Relaxed surfaces of GaNiPt2Fe4 (I4/mmm)

Miller indices refer to the conventional cell with roughly a = 5.2 Å, c = 7.6 Å. A slab's termination, or an adsorbate's site, needn't be the most stable one. Unless it was free, the lattice is the bulk crystal's, which may come from another functional.

A (101) slab (12 Fe, 3 Ga, 3 Ni and 6 Pt atoms, net moment 39.1 μB), relaxed in r2SCAN with the first 8 atoms held:
24
Lattice="5.1842 0 0 -2.5921 4.6535 0 0 0 24.9837" pbc="T T F"
Fe 1.296 0.883 11.415
Fe 3.888 0.883 11.415
Ni 0 3.21 11.415
Pt 2.592 3.21 11.415
Pt 0 1.766 13.568
Ga 2.592 1.766 13.568
Fe -1.296 4.093 13.568
Fe 1.296 4.093 13.568
Pt 0 1.445 7.142
Fe -1.3 3.752 7.115
Fe 1.3 3.752 7.115
Ni 2.592 1.528 7.191
Fe -1.298 2.336 9.255
Fe 1.298 2.336 9.255
Ga -2.592 4.653 9.266
Pt 0 4.651 9.266
Ni 0 0.336 15.714
Pt 2.592 0.32 15.722
Fe -1.283 2.667 15.734
Fe 1.283 2.667 15.734
Fe 1.257 1.198 17.776
Fe 3.928 1.198 17.776
Pt 2.592 3.498 17.847
Ga 0 3.537 18.1

A (100) slab (16 Fe, 4 Ga, 4 Ni and 8 Pt atoms, net moment 52.8 μB), relaxed in r2SCAN:
32
Lattice="5.1842 0 0 0 7.7295 0 0 0 24.5884" pbc="T T F"
Fe 1.348 1.845 7.321
Fe 3.836 1.845 7.321
Ga 2.592 3.991 8.221
Pt 0 3.838 8.372
Pt 0 0.006 8.473
Ni 2.592 0.043 8.481
Fe 1.295 5.774 9.633
Fe 3.889 5.774 9.633
Fe 1.308 1.96 9.72
Fe 3.876 1.96 9.72
Ni 0 3.927 10.975
Pt 2.592 3.878 10.973
Ga 0 7.697 11.021
Pt 2.592 7.713 11.028
Fe 1.286 1.928 12.288
Fe 3.898 1.928 12.288
Fe 1.306 5.792 12.3
Fe 3.878 5.792 12.3
Pt 0 0.013 13.615
Ni 2.592 0.063 13.614
Pt 0 3.848 13.561
Ga 2.592 3.832 13.567
Fe 1.284 5.824 14.868
Fe 3.9 5.824 14.868
Fe 1.297 1.909 14.955
Fe 3.887 1.909 14.955
Ni 0 3.908 16.108
Pt 2.592 3.871 16.115
Pt 2.592 7.702 16.216
Ga 0 0.127 16.367
Fe 1.244 5.71 17.267
Fe 3.94 5.71 17.267

A (301) slab (28 Fe, 7 Ga, 7 Ni and 14 Pt atoms, net moment 91.5 μB), relaxed in r2SCAN with the first 24 atoms held:
56
Lattice="5.1842 0 0 -2.5921 11.8805 0 0 0 26.8682" pbc="T T F"
Ni 0 3.772 11.326
Pt 2.592 3.772 11.326
Fe -1.296 9.712 11.326
Fe 1.296 9.712 11.326
Fe 1.296 1.603 12.169
Fe 3.888 1.603 12.169
Ga 0 7.543 12.169
Pt 2.592 7.543 12.169
Fe 1.296 5.375 13.013
Fe 3.888 5.375 13.013
Ni 0 11.315 13.013
Pt 2.592 11.315 13.013
Pt 0 3.206 13.856
Ga 2.592 3.206 13.856
Fe -1.296 9.146 13.856
Fe 1.296 9.146 13.856
Fe 1.296 1.037 14.699
Fe 3.888 1.037 14.699
Pt 0 6.978 14.699
Ni 2.592 6.978 14.699
Fe 1.296 4.809 15.542
Fe 3.888 4.809 15.542
Pt 0 10.749 15.542
Ga 2.592 10.749 15.542
Fe 1.345 2.569 7.316
Fe 3.839 2.569 7.316
Pt 0 0.507 8.04
Ni 2.592 0.549 8.046
Ga 2.592 4.486 8.653
Pt 0 4.315 8.774
Fe -1.299 10.246 8.809
Fe 1.299 10.246 8.809
Pt 0 8.139 9.649
Fe 1.306 2.189 9.663
Fe 3.878 2.189 9.663
Ni 2.592 8.245 9.678
Fe -1.298 5.96 10.395
Fe 1.298 5.96 10.395
Pt 0 11.872 10.511
Ga 2.592 11.87 10.512
Ni 0 2.645 16.37
Pt 2.592 2.637 16.381
Fe -1.296 8.536 16.446
Fe 1.296 8.536 16.446
Fe 1.311 0.502 17.223
Fe 3.873 0.502 17.223
Pt 2.592 6.369 17.233
Ga 0 6.457 17.427
Fe 1.257 4.196 17.981
Fe 3.927 4.196 17.981
Ni 0 10.244 18.033
Pt 2.592 10.199 18.022
Pt 0 2.062 18.899
Ga 2.592 2.226 19.131
Fe -1.246 11.79 19.531
Fe 1.246 11.79 19.531

A (112) slab (16 Fe, 4 Ga, 4 Ni and 8 Pt atoms, net moment 53.1 μB), relaxed in r2SCAN with the first 16 atoms held:
32
Lattice="5.3267 0 0 0 7.3316 0 0 0 23.5288" pbc="T T F"
Fe 0.141 0 9.77
Ni 2.804 0 9.77
Fe 0.141 3.666 9.77
Ga 2.804 3.666 9.77
Pt 1.543 1.833 11.099
Fe 4.206 1.833 11.099
Pt 1.543 5.499 11.099
Fe 4.206 5.499 11.099
Ga 0.281 0 12.429
Fe 2.945 0 12.429
Ni 0.281 3.666 12.429
Fe 2.945 3.666 12.429
Fe 1.683 1.833 13.759
Pt 4.347 1.833 13.759
Fe 1.683 5.499 13.759
Pt 4.347 5.499 13.759
Ga 0.032 0 7.108
Fe 2.687 3.666 7.207
Fe 2.556 0 7.329
Ni 0.258 3.666 7.357
Pt 4.069 1.827 8.34
Pt 4.069 5.504 8.34
Fe 1.389 1.821 8.436
Fe 1.389 5.51 8.436
Fe 0.441 0 15.1
Ni 3.064 0 15.076
Fe 0.428 3.666 15.147
Ga 3.168 3.666 15.329
Pt 1.751 1.812 16.314
Pt 1.751 5.52 16.314
Fe 4.453 1.56 16.37
Fe 4.453 5.771 16.37
